Relaxed crystal structures

Ca3FeAlSi3O12 (Ia-3), relaxed in r2SCAN+U:
{"group": "Ia-3", "cell": {"a": 11.958}, "sites": [["Ca", "24d", 0.1226, 0, 0.25], ["Fe", "8a", 0, 0, 0], ["Al", "8b", 0.25, 0.25, 0.25], ["Si", "24d", 0.3707, 0, 0.25], ["O", "48e", 0.0423, 0.0494, 0.6555], ["O", "48e", 0.0985, 0.2054, 0.2855]]}

Bi3Fe5O12 (Ia-3d), relaxed in r2SCAN+U:
{"group": "Ia-3d", "cell": {"a": 12.636}, "sites": [["Bi", "24c", 0.125, 0, 0.25], ["Fe", "16a", 0, 0, 0], ["Fe", "24d", 0.375, 0, 0.25], ["O", "96h", 0.9701, 0.053, 0.1487]]}

La4FeGa3O12 (R-3c), relaxed in r2SCAN+U:
{"group": "R-3c", "cell": {"a": 11.101, "c": 13.38}, "sites": [["La", "6a", 0, 0, 0.25], ["La", "18e", 0.4996, 0, 0.25], ["Fe", "6b", 0, 0, 0], ["Ga", "18d", 0.5, 0, 0], ["O", "18e", 0.7178, 0, 0.25], ["O", "18e", 0.2177, 0, 0.25], ["O", "36f", 0.7195, 0.502, 0.2494]]}

Bi4FeGa3O12 (R3c), relaxed in r2SCAN+U:
{"group": "R3c", "cell": {"a": 11.091, "c": 13.798}, "sites": [["Bi", "6a", 0, 0, 0], ["Bi", "18b", 0.4999, -0.0008, -0.0002], ["Fe", "6a", 0, 0, 0.2228], ["Ga", "18b", 0.4999, 0.0001, 0.2219], ["O", "18b", 0.7765, 0.9915, 0.953], ["O", "18b", 0.2762, 0.9913, 0.9533], ["O", "18b", 0.7763, 0.4928, 0.953], ["O", "18b", 0.2744, 0.4889, 0.9549]]}

Bi4FeAl3O12 (R3c), relaxed in r2SCAN+U:
{"group": "R3c", "cell": {"a": 10.867, "c": 13.52}, "sites": [["Bi", "6a", 0, 0, 0], ["Bi", "18b", 0.4994, -0.0017, -0.0003], ["Fe", "6a", 0, 0, 0.2247], ["Al", "18b", 0.4999, 0.0002, 0.2222], ["O", "18b", 0.7706, 0.9947, 0.9579], ["O", "18b", 0.2698, 0.9942, 0.9581], ["O", "18b", 0.7721, 0.4978, 0.9563], ["O", "18b", 0.267, 0.4872, 0.9617]]}

La4FeGa3O12 (P-1), relaxed in r2SCAN:
{"group": "P-1", "cell": {"a": 5.524, "b": 7.809, "c": 5.532, "alpha": 89.98, "beta": 90, "gamma": 89.97}, "sites": [["La", "2i", 0.0251, 0.2506, 0.9947], ["La", "2i", 0.5247, 0.2508, 0.5065], ["Fe", "1b", 0, 0, 0.5], ["Ga", "1d", 0.5, 0, 0], ["Ga", "1g", 0, 0.5, 0.5], ["Ga", "1e", 0.5, 0.5, 0], ["O", "2i", 0.4893, 0.2509, 0.0722], ["O", "2i", 0.9892, 0.2529, 0.4299], ["O", "2i", 0.2822, 0.0377, 0.7231], ["O", "2i", 0.2218, 0.9626, 0.2179], ["O", "2i", 0.7239, 0.5387, 0.2748], ["O", "2i", 0.7757, 0.4615, 0.7756]]}
